Relaxed crystal structures

Cs2Pt3Se4 (Fmmm), relaxed in r2SCAN+rVV10:
{"group": "Fmmm", "cell": {"a": 6.613, "b": 11.379, "c": 13.627}, "sites": [["Cs", "8i", 0, 0, 0.3525], ["Pt", "4a", 0, 0, 0], ["Pt", "8e", 0.25, 0.25, 0], ["Se", "16m", 0, 0.1674, 0.1157]]}

Cs4GeSe4 (P-43n), relaxed in r2SCAN+rVV10:
{"group": "P-43n", "cell": {"a": 14.224}, "sites": [["Ge", "2a", 0, 0, 0], ["Ge", "6c", 0.25, 0.5, 0], ["Se", "8e", 0.0959, 0.0959, 0.0959], ["Se", "24i", 0.0935, 0.3414, 0.3967], ["Cs", "8e", 0.3477, 0.3477, 0.3477], ["Cs", "24i", 0.3481, 0.1366, 0.0851]]}

Cs4HfSe4 (P-43n), relaxed in r2SCAN+rVV10:
{"group": "P-43n", "cell": {"a": 14.469}, "sites": [["Hf", "2a", 0, 0, 0], ["Hf", "6c", 0.25, 0.5, 0], ["Se", "8e", 0.0999, 0.0999, 0.0999], ["Se", "24i", 0.0976, 0.3461, 0.3939], ["Cs", "8e", 0.3447, 0.3447, 0.3447], ["Cs", "24i", 0.3452, 0.1409, 0.0834]]}

Cs2PtSe16 (P-4b2), relaxed in r2SCAN+rVV10:
{"group": "P-4b2", "cell": {"a": 12.656, "c": 7.035}, "sites": [["Pt", "2a", 0, 0, 0], ["Cs", "2b", 0, 0, 0.5], ["Cs", "2c", 0, 0.5, 0], ["Se", "8i", 0.189, 0.034, 0.0294], ["Se", "8i", 0.2022, 0.2124, 0.1294], ["Se", "8i", 0.0788, 0.3064, 0.5875], ["Se", "8i", 0.919, 0.3057, 0.4111]]}

Cs2PtSe12 (P213), relaxed in r2SCAN+rVV10:
{"group": "P2_13", "cell": {"a": 12.576}, "sites": [["Pt", "4a", 0.0078, 0.0078, 0.0078], ["Cs", "4a", 0.2233, 0.2233, 0.2233], ["Cs", "4a", 0.5093, 0.5093, 0.5093], ["Se", "12b", 0.2061, 0.0068, 0.0153], ["Se", "12b", 0.9753, 0.8115, 1.0072], ["Se", "12b", 0.2376, 0.8514, 0.1125], ["Se", "12b", 0.1478, 0.7396, 0.991]]}

Cs2PtTe8Se8 (P-4b2), relaxed in r2SCAN+rVV10:
{"group": "P-4b2", "cell": {"a": 13.372, "c": 7.215}, "sites": [["Pt", "2a", 0, 0, 0], ["Cs", "2b", 0, 0, 0.5], ["Cs", "2c", 0, 0.5, 0], ["Se", "8i", 0.1762, 0.0462, 0.0389], ["Se", "8i", 0.1922, 0.2177, 0.1206], ["Te", "8i", 0.0822, 0.2924, 0.5998], ["Te", "8i", 0.9115, 0.2939, 0.3867]]}

Cs2PdSe16 (P-4b2), relaxed in r2SCAN+rVV10:
{"group": "P-4b2", "cell": {"a": 12.669, "c": 7.015}, "sites": [["Pd", "2a", 0, 0, 0], ["Cs", "2b", 0, 0, 0.5], ["Cs", "2c", 0, 0.5, 0], ["Se", "8i", 0.1891, 0.0345, 0.0322], ["Se", "8i", 0.2019, 0.2125, 0.1294], ["Se", "8i", 0.0784, 0.3069, 0.5878], ["Se", "8i", 0.9187, 0.3057, 0.4111]]}

Cs2PtTe4Se12 (P-4b2), relaxed in r2SCAN+rVV10:
{"group": "P-4b2", "cell": {"a": 13.037, "c": 7.082}, "sites": [["Pt", "2a", 0, 0, 0], ["Cs", "2b", 0, 0, 0.5], ["Cs", "2c", 0, 0.5, 0], ["Se", "8i", 0.1865, 0.0196, 0.0219], ["Te", "8i", 0.2083, 0.2026, 0.1554], ["Se", "8i", 0.077, 0.3126, 0.5881], ["Se", "8i", 0.9201, 0.3113, 0.4068]]}

Cs2NiSe16 (P-4b2), relaxed in r2SCAN+rVV10:
{"group": "P-4b2", "cell": {"a": 12.556, "c": 7.008}, "sites": [["Ni", "2a", 0, 0, 0], ["Cs", "2b", 0, 0, 0.5], ["Cs", "2c", 0, 0.5, 0], ["Se", "8i", 0.1782, 0.0359, 0.0381], ["Se", "8i", 0.1991, 0.2159, 0.1314], ["Se", "8i", 0.078, 0.3059, 0.5874], ["Se", "8i", 0.9173, 0.3039, 0.4099]]}

Cs2NiSe16 (P42/nbc), relaxed in r2SCAN+rVV10:
{"group": "P4_2/nbc", "origin": 1, "cell": {"a": 12.526, "c": 14.106}, "sites": [["Ni", "4d", 0, 0, 0], ["Cs", "4b", 0, 0, 0.25], ["Cs", "4c", 0, 0.5, 0], ["Se", "16k", 0.1784, 0.0355, 0.0208], ["Se", "16k", 0.1989, 0.2164, 0.0655], ["Se", "16k", 0.079, 0.3058, 0.2971], ["Se", "16k", 0.1966, 0.4182, 0.2091]]}

Cs2NiSe16 (P4212), relaxed in r2SCAN+rVV10:
{"group": "P42_12", "cell": {"a": 12.749, "c": 7.146}, "sites": [["Ni", "2a", 0, 0, 0], ["Cs", "2b", 0, 0, 0.5], ["Cs", "2c", 0, 0.5, -0.0064], ["Se", "8g", 0.1778, 0.9812, -0.0219], ["Se", "8g", 0.2464, 0.1425, 0.0973], ["Se", "8g", 0.0773, 0.3053, 0.3884], ["Se", "8g", 0.9198, 0.3086, 0.5586]]}
